Computed properties of Y4AsPSe3 (P-6m2)

This crystal was built from Y4As2S3 (P-6m2; itself a randomly generated crystal) by replacing S by Se, then replacing 50% of the As by P in an ordered pattern.

Method
VASP relaxed the cell in r2SCAN, with PBE PAW potentials (P, As, Se, Y_sv), a 450 eV cutoff, Gaussian smearing of 0.02 eV. A copy was also relaxed with PBEsol (GPAW), the machine-learned potential PET-MAD-S 1.6 and TPSS (VASP).

Computing times, on virtual CPUs of a shared Intel Xeon server
Method | k-points | One run
r2SCAN (VASP) | 4×4×7 | not given
PBEsol (GPAW) | 4×4×7 | 2.2 min on 2 CPUs
TPSS (VASP) | 4×4×7 | not given
HSEsol (VASP) | 2×2×4 | not given
PET-MAD-S 1.6 | n/a | under 1 s on 1 CPU
One run is the wall time to compute the 9-atom cell from scratch, at fixed geometry with those k-points, plus any analysis of its bands, orbitals and charges, which differs between methods.

A machine-learned potential finds that this structure, once disturbed, distorts and gains at least 139 meV per atom. The formation energy's elemental references include orthorhombic P.

Properties
Formation energy (eV/atom): r2SCAN gives −1.663, PBEsol gives −1.422, PET-MAD-S 1.6 gives −1.662, TPSS gives −1.504
Volume per atom (Å³): r2SCAN gives 27.54, PBEsol gives 26.43, PET-MAD-S 1.6 gives 27.74, TPSS gives 27.61
Bulk modulus (GPa): PBEsol gives 60
Shear modulus (GPa): PBEsol gives 15
Debye temperature from elasticity (K): PBEsol gives 198

It has no band gap in r2SCAN.

Stability
At 0 K, r2SCAN finds it unstable, with imaginary vibration at the zone centre (down to 32i cm⁻¹).

Structure
Hexagonal, P-6m2 (No. 187), with a = 8.569 Å, c = 3.898 Å
Se 3k (0.4011, 0.2006, 1/2)
P 1a (0, 0, 0)
As 1c (1/3, 2/3, 0)
Y 1e (2/3, 1/3, 0), 3k (0.1583, 0.3166, 1/2)